Relaxed structures: Fd-3m YPt2(100) on Cmc21 Rb2Se3(010)

2 cells of YPt2(100) on 1 of Rb2Se3(010), with [010] along [100]; the film is strained by +3.2% and +2.3% in the plane and −2.7% along its normal. The learned potential PET-MAD placed the film on the substrate, for up to three pairs of terminations. DFT then relaxed up to 6 Å on each side of the interface, with the rest of the substrate held and the rest of the film rigid, and the same atoms of each slab alone.

The interface (28 Pt, 20 Rb, 30 Se and 14 Y atoms), relaxed in r2SCAN+rVV10:
92
Lattice="7.8077 0 0 0 7.8804 0 0 0 53.76" pbc="T T F"
Rb 3.898 7.725 7.384
Rb 7.802 2.422 7.468
Se 1.888 5.146 8.119
Se 5.915 5.154 8.117
Se 0.001 6.529 8.59
Se 3.9 2.616 9.456
Se 2.006 1.231 9.961
Se 5.792 1.229 9.967
Rb 3.905 6.131 10.751
Rb 7.804 3.982 10.95
Rb 0 0 12.622
Rb 3.904 2.221 12.841
Se 2.034 5.165 13.547
Se 5.774 5.165 13.547
Se 3.904 6.556 14.076
Se 0 2.616 14.893
Se 1.87 1.224 15.421
Se 5.938 1.224 15.421
Rb 0 6.161 16.127
Rb 3.904 3.94 16.346
Rb 3.904 0 18.031
Rb 0 2.221 18.25
Se 1.87 5.165 18.956
Se 5.938 5.165 18.956
Se 0 6.556 19.485
Se 3.904 2.616 20.302
Se 2.034 1.224 20.83
Se 5.774 1.224 20.83
Rb 3.904 6.161 21.536
Rb 0 3.94 21.755
Rb 0 0 23.44
Rb 3.904 2.221 23.659
Se 2.034 5.165 24.365
Se 5.774 5.165 24.365
Se 3.904 6.556 24.894
Se 0 2.616 25.71
Se 1.87 1.224 26.239
Se 5.938 1.224 26.239
Rb 0 6.161 26.945
Rb 3.904 3.94 27.164
Rb 3.628 0.116 29.009
Rb 7.516 2.105 29.21
Se 5.816 5.386 29.366
Se 1.805 4.872 29.638
Se 7.787 6.197 30.424
Se 5.139 2.524 31.894
Se 2.032 0.304 32.101
Rb 4.068 5.444 32.118
Rb 0.9 3.457 32.703
Y 4.156 0.682 33.686
Se 6.924 7.725 33.729
Pt 5.701 3.049 34.258
Pt 1.581 6.932 34.278
Y 6.563 5.614 35.389
Pt 3.715 6.612 35.948
Pt 5.792 0.778 36.019
Pt 1.655 4.954 36.063
Pt 7.449 2.898 36.178
Y 1.031 0.317 36.6
Y 4.204 3.499 36.592
Pt 3.774 0.831 37.839
Pt 1.738 2.861 37.852
Pt 5.615 6.702 37.882
Pt 7.681 4.785 38.021
Y 6.566 1.894 38.724
Y 2.699 5.835 38.674
Pt 1.743 0.874 39.697
Pt 3.695 2.844 39.697
Pt 5.647 4.814 39.697
Pt 7.599 6.784 39.697
Y 0.767 3.829 40.625
Y 4.671 7.769 40.625
Pt 7.599 0.874 41.553
Pt 5.647 2.844 41.553
Pt 3.695 4.814 41.553
Pt 1.743 6.784 41.553
Y 2.606 1.746 42.472
Y 6.51 5.687 42.472
Pt 5.587 0.827 43.352
Pt 1.683 4.767 43.352
Pt 7.565 2.8 43.48
Pt 3.662 6.74 43.48
Y 4.501 3.671 44.182
Y 0.597 7.612 44.182
Pt 3.665 0.975 45.227
Pt 7.569 4.915 45.227
Pt 1.821 2.876 45.271
Pt 5.725 6.816 45.271
Y 6.557 1.807 46.087
Y 2.653 5.748 46.087
Pt 1.352 0.515 46.566
Pt 5.256 4.455 46.566

The strained slab of Fd-3m YPt2(100) alone (28 Pt and 14 Y atoms), relaxed in r2SCAN+rVV10:
42
Lattice="7.8077 0 0 0 7.8804 0 0 0 25.6" pbc="T T F"
Pt 5.338 3.091 6.868
Pt 1.434 7.031 6.868
Y 2.762 1.784 7.348
Y 6.666 5.724 7.348
Pt 5.784 0.744 8.127
Pt 1.88 4.684 8.127
Pt 7.627 2.667 8.204
Pt 3.723 6.607 8.204
Y 0.622 0.013 9.213
Y 4.526 3.954 9.213
Pt 3.824 0.778 9.999
Pt 1.822 2.749 9.99
Pt 7.728 4.719 9.999
Pt 5.726 6.689 9.99
Y 6.562 1.938 10.966
Y 2.658 5.878 10.966
Pt 1.832 0.802 11.871
Pt 3.784 2.772 11.871
Pt 5.736 4.742 11.871
Pt 7.688 6.712 11.871
Y 0.856 3.757 12.799
Y 4.76 7.697 12.799
Pt 7.688 0.802 13.727
Pt 5.736 2.772 13.727
Pt 3.784 4.742 13.727
Pt 1.832 6.712 13.727
Y 2.695 1.675 14.646
Y 6.598 5.615 14.646
Pt 5.676 0.755 15.526
Pt 1.772 4.695 15.526
Pt 7.654 2.728 15.654
Pt 3.75 6.668 15.654
Y 4.59 3.6 16.356
Y 0.686 7.54 16.356
Pt 3.754 0.903 17.401
Pt 1.91 2.804 17.445
Pt 7.658 4.843 17.401
Pt 5.814 6.745 17.445
Y 6.645 1.736 18.261
Y 2.742 5.676 18.261
Pt 1.441 0.443 18.74
Pt 5.345 4.383 18.74

The interface (28 Pt, 20 Rb, 30 Se and 14 Y atoms), relaxed in r2SCAN+rVV10:
92
Lattice="7.8077 0 0 0 7.8804 0 0 0 53.76" pbc="T T F"
Rb 3.898 7.725 7.409
Rb 7.802 2.422 7.493
Se 1.888 5.146 8.143
Se 5.915 5.154 8.141
Se 0.001 6.529 8.614
Se 3.9 2.616 9.48
Se 2.006 1.231 9.985
Se 5.792 1.229 9.992
Rb 3.905 6.131 10.775
Rb 7.804 3.982 10.975
Rb 0 0 12.647
Rb 3.904 2.221 12.866
Se 2.034 5.165 13.572
Se 5.774 5.165 13.572
Se 3.904 6.556 14.101
Se 0 2.616 14.917
Se 1.87 1.224 15.446
Se 5.938 1.224 15.446
Rb 0 6.161 16.152
Rb 3.904 3.94 16.371
Rb 3.904 0 18.055
Rb 0 2.221 18.275
Se 1.87 5.165 18.98
Se 5.938 5.165 18.98
Se 0 6.556 19.509
Se 3.904 2.616 20.326
Se 2.034 1.224 20.855
Se 5.774 1.224 20.855
Rb 3.904 6.161 21.561
Rb 0 3.94 21.78
Rb 0 0 23.465
Rb 3.904 2.221 23.684
Se 2.034 5.165 24.389
Se 5.774 5.165 24.389
Se 3.904 6.556 24.918
Se 0 2.616 25.735
Se 1.87 1.224 26.264
Se 5.938 1.224 26.264
Rb 0 6.161 26.97
Rb 3.904 3.94 27.189
Rb 4.01 0.088 28.85
Rb 0.112 2.117 29.138
Se 5.959 5.008 29.65
Se 1.897 5.385 29.71
Se 7.679 6.497 30.325
Se 3.412 2.86 30.916
Se 5.119 1.644 32.114
Rb 4.192 6.052 32.196
Rb 0.469 3.68 32.41
Se 1.445 0.165 32.928
Pt 5.486 2.129 34.449
Pt 7.443 0.212 34.623
Pt 1.531 6.16 34.605
Pt 3.663 4.048 34.766
Y 2.831 1.185 35.104
Y 6.461 5.207 35.514
Pt 5.486 0.226 36.377
Pt 7.236 2.288 36.406
Pt 1.472 4.229 36.367
Pt 3.438 6.102 36.442
Y 0.68 7.278 37.163
Y 4.438 3.154 37.309
Pt 1.565 2.153 38.087
Pt 3.548 0.219 38.24
Pt 5.479 6.121 38.156
Pt 7.456 4.136 38.291
Y 6.453 1.207 39.099
Y 2.472 5.202 39.112
Pt 1.513 0.265 40.044
Pt 3.465 2.235 40.044
Pt 5.417 4.205 40.044
Pt 7.369 6.176 40.044
Y 0.537 3.22 40.973
Y 4.441 7.161 40.973
Pt 7.366 0.306 41.894
Pt 5.442 2.275 41.926
Pt 3.462 4.247 41.894
Pt 1.538 6.216 41.926
Y 2.46 1.229 42.754
Y 6.364 5.169 42.754
Pt 5.228 0.111 43.56
Pt 1.324 4.051 43.56
Pt 7.203 2.033 44.031
Pt 3.3 5.973 44.031
Y 4.4 3.202 44.547
Y 0.496 7.142 44.547
Pt 3.397 0.372 45.527
Pt 1.665 2.246 45.546
Pt 7.301 4.312 45.527
Pt 5.569 6.187 45.546
Y 5.998 0.892 46.381
Y 2.094 4.832 46.381

The strained slab of Fd-3m YPt2(100) alone (28 Pt and 14 Y atoms), relaxed in r2SCAN+rVV10:
42
Lattice="7.8077 0 0 0 7.8804 0 0 0 25.6" pbc="T T F"
Pt 7.401 0.202 6.952
Pt 5.288 2.264 6.972
Pt 3.521 4.171 6.95
Pt 1.405 6.22 6.972
Y 2.516 1.176 7.603
Y 6.345 5.199 7.586
Pt 5.433 0.267 8.687
Pt 7.33 2.23 8.658
Pt 1.537 4.208 8.687
Pt 3.429 6.175 8.661
Y 4.411 3.217 9.509
Y 0.503 7.152 9.511
Pt 1.56 2.139 10.375
Pt 5.462 6.083 10.385
Pt 3.539 0.171 10.548
Pt 7.444 4.11 10.539
Y 6.38 1.26 11.403
Y 2.475 5.198 11.404
Pt 1.5 0.255 12.309
Pt 3.452 2.225 12.309
Pt 5.404 4.196 12.309
Pt 7.356 6.166 12.309
Y 0.524 3.211 13.237
Y 4.428 7.151 13.237
Pt 7.353 0.297 14.158
Pt 5.429 2.266 14.19
Pt 3.449 4.237 14.158
Pt 1.525 6.206 14.19
Y 2.447 1.219 15.018
Y 6.351 5.159 15.018
Pt 5.215 0.101 15.825
Pt 1.312 4.041 15.825
Pt 7.19 2.023 16.295
Pt 3.287 5.963 16.295
Y 4.387 3.192 16.812
Y 0.483 7.132 16.812
Pt 3.385 0.362 17.792
Pt 1.652 2.237 17.81
Pt 7.288 4.303 17.792
Pt 5.556 6.177 17.81
Y 5.985 0.882 18.645
Y 2.081 4.822 18.645
